Relaxed structures: Pm-3m AuZn(110) on Pnnm InS(010)

5 cells of AuZn(110) on 4 of InS(010), with [1-10] along [100]; the film is strained by +1.1% and +0.8% in the plane and −0.7% along its normal. The learned potential PET-MAD placed the film on the substrate, for up to three pairs of terminations. DFT then relaxed up to 6 Å on each side of the interface, with the rest of the substrate held and the rest of the film rigid, and the same atoms of each slab alone.

The interface (30 Au, 40 In, 40 S and 30 Zn atoms), relaxed in r2SCAN+rVV10:
140
Lattice="0 4.4877 0 -15.8176 0 0 0 0 51.84" pbc="T T F"
S -13.856 1.84 6.682
S -9.901 1.84 6.682
S -5.947 1.84 6.682
S -1.993 1.84 6.682
In -11.882 0.785 7.666
In -7.928 0.785 7.666
In -3.974 0.785 7.666
In -0.019 0.785 7.666
In -11.862 3.924 10.093
In -7.908 3.924 10.093
In -3.953 3.924 10.093
In 0.001 3.924 10.093
S -13.84 2.329 10.429
S -9.886 2.329 10.429
S -5.932 2.329 10.429
S -1.977 2.329 10.429
S -11.863 0.085 12.526
S -7.909 0.085 12.526
S -3.954 0.085 12.526
S 0 0.085 12.526
In -13.84 1.684 12.886
In -9.886 1.684 12.886
In -5.932 1.684 12.886
In -1.977 1.684 12.886
In -13.84 2.804 15.436
In -9.886 2.804 15.436
In -5.932 2.804 15.436
In -1.977 2.804 15.436
S -11.863 4.403 15.797
S -7.909 4.403 15.797
S -3.954 4.403 15.797
S 0 4.403 15.797
S -13.84 2.159 17.875
S -9.886 2.159 17.875
S -5.932 2.159 17.875
S -1.977 2.159 17.875
In -11.863 0.56 18.236
In -7.909 0.56 18.236
In -3.954 0.56 18.236
In 0 0.56 18.236
In -11.863 3.928 20.786
In -7.909 3.928 20.786
In -3.954 3.928 20.786
In 0 3.928 20.786
S -13.84 2.328 21.147
S -9.886 2.328 21.147
S -5.932 2.328 21.147
S -1.977 2.328 21.147
S -11.863 0.085 23.226
S -7.909 0.085 23.226
S -3.954 0.085 23.226
S 0 0.085 23.226
In -13.84 1.684 23.586
In -9.886 1.684 23.586
In -5.932 1.684 23.586
In -1.977 1.684 23.586
In -13.84 2.804 26.136
In -9.886 2.804 26.136
In -5.932 2.804 26.136
In -1.977 2.804 26.136
S -11.863 4.403 26.497
S -7.909 4.403 26.497
S -3.954 4.403 26.497
S 0 4.403 26.497
S -13.84 2.178 28.57
S -9.878 2.162 28.569
S -5.932 2.165 28.618
S -1.985 2.162 28.569
In -7.906 0.548 28.94
In -3.956 0.549 28.94
In -15.808 0.561 28.931
In -11.871 0.56 28.931
In -15.714 4.044 31.54
In -11.952 4.045 31.542
In -8.144 4.157 31.625
In -3.704 4.157 31.623
S -10.01 2.282 31.739
S -1.84 2.281 31.736
S -13.833 2.26 31.796
S -5.925 2.412 32.084
Zn -10.521 2.239 33.98
Zn -7.371 2.215 34.013
Zn -4.472 2.215 34.009
Zn -1.322 2.239 33.975
Zn -13.829 2.234 34.067
Au -15.614 0.037 34.227
Au -12.05 0.037 34.229
Au -8.785 0.008 34.284
Au -3.059 0.007 34.281
Au -5.921 4.487 34.645
Au -15.458 2.282 36.193
Au -12.204 2.284 36.195
Au -9.056 2.268 36.228
Au -2.785 2.266 36.224
Zn -13.832 0.036 36.264
Zn -10.573 0.028 36.399
Zn -1.27 0.026 36.399
Au -5.919 2.267 36.443
Zn -7.557 0.023 36.649
Zn -4.282 0.021 36.648
Au -15.373 0.402 38.5
Au -12.288 0.399 38.498
Zn -13.83 2.638 38.478
Zn -10.713 2.661 38.507
Zn -1.128 2.665 38.506
Zn -7.542 2.647 38.578
Zn -4.297 2.65 38.578
Au -5.919 0.42 38.706
Au -9.172 0.459 38.655
Au -2.668 0.465 38.655
Zn -13.829 0.305 40.783
Zn -10.665 0.305 40.783
Zn -7.502 0.305 40.783
Zn -4.338 0.305 40.783
Zn -1.175 0.305 40.783
Au -15.41 2.549 40.783
Au -12.247 2.549 40.783
Au -9.083 2.549 40.783
Au -5.92 2.549 40.783
Au -2.756 2.549 40.783
Au -15.41 0.303 42.946
Au -12.246 0.303 42.946
Au -9.083 0.303 42.946
Au -5.919 0.303 42.946
Au -2.756 0.303 42.946
Zn -13.832 2.549 42.979
Zn -10.668 2.549 42.979
Zn -7.505 2.549 42.979
Zn -4.341 2.549 42.979
Zn -1.178 2.549 42.979
Au -15.415 2.546 45.138
Au -12.251 2.546 45.138
Au -9.088 2.546 45.138
Au -5.924 2.546 45.138
Au -2.76 2.546 45.138
Zn -13.831 0.303 45.219
Zn -10.667 0.303 45.219
Zn -7.504 0.303 45.219
Zn -4.34 0.303 45.219
Zn -1.177 0.303 45.219

The strained slab of Pm-3m AuZn(110) alone (30 Au and 30 Zn atoms), relaxed in r2SCAN+rVV10:
60
Lattice="0 4.4877 0 -15.8176 0 0 0 0 25.6" pbc="T T F"
Zn -13.825 2.54 7.227
Zn -10.664 2.539 7.235
Zn -7.501 2.538 7.238
Zn -4.332 2.539 7.238
Zn -1.168 2.54 7.236
Au -15.399 0.296 7.305
Au -12.25 0.296 7.305
Au -9.083 0.295 7.307
Au -5.916 0.294 7.311
Au -2.749 0.296 7.307
Zn -13.824 0.301 9.463
Zn -10.665 0.301 9.454
Zn -7.5 0.3 9.457
Zn -4.331 0.301 9.457
Zn -1.165 0.302 9.454
Au -15.403 2.547 9.537
Au -12.245 2.546 9.537
Au -9.082 2.546 9.54
Au -5.916 2.546 9.54
Au -2.749 2.547 9.54
Au -15.407 0.331 11.686
Au -12.24 0.332 11.686
Au -9.079 0.336 11.683
Au -5.914 0.336 11.682
Au -2.749 0.334 11.682
Zn -13.823 2.574 11.717
Zn -10.661 2.577 11.717
Zn -7.496 2.58 11.718
Zn -4.332 2.579 11.718
Zn -1.167 2.575 11.717
Zn -13.821 0.385 13.893
Zn -10.658 0.385 13.893
Zn -7.494 0.385 13.893
Zn -4.331 0.385 13.893
Zn -1.167 0.385 13.893
Au -15.403 2.629 13.893
Au -12.24 2.629 13.893
Au -9.076 2.629 13.893
Au -5.913 2.629 13.893
Au -2.749 2.629 13.893
Au -15.403 0.383 16.056
Au -12.239 0.383 16.056
Au -9.076 0.383 16.056
Au -5.912 0.383 16.056
Au -2.749 0.383 16.056
Zn -13.825 2.628 16.09
Zn -10.661 2.628 16.09
Zn -7.498 2.628 16.09
Zn -4.334 2.628 16.09
Zn -1.171 2.628 16.09
Au -15.407 2.625 18.249
Au -12.244 2.625 18.249
Au -9.08 2.625 18.249
Au -5.917 2.625 18.249
Au -2.753 2.625 18.249
Zn -13.824 0.382 18.33
Zn -10.66 0.382 18.33
Zn -7.497 0.382 18.33
Zn -4.333 0.382 18.33
Zn -1.17 0.382 18.33
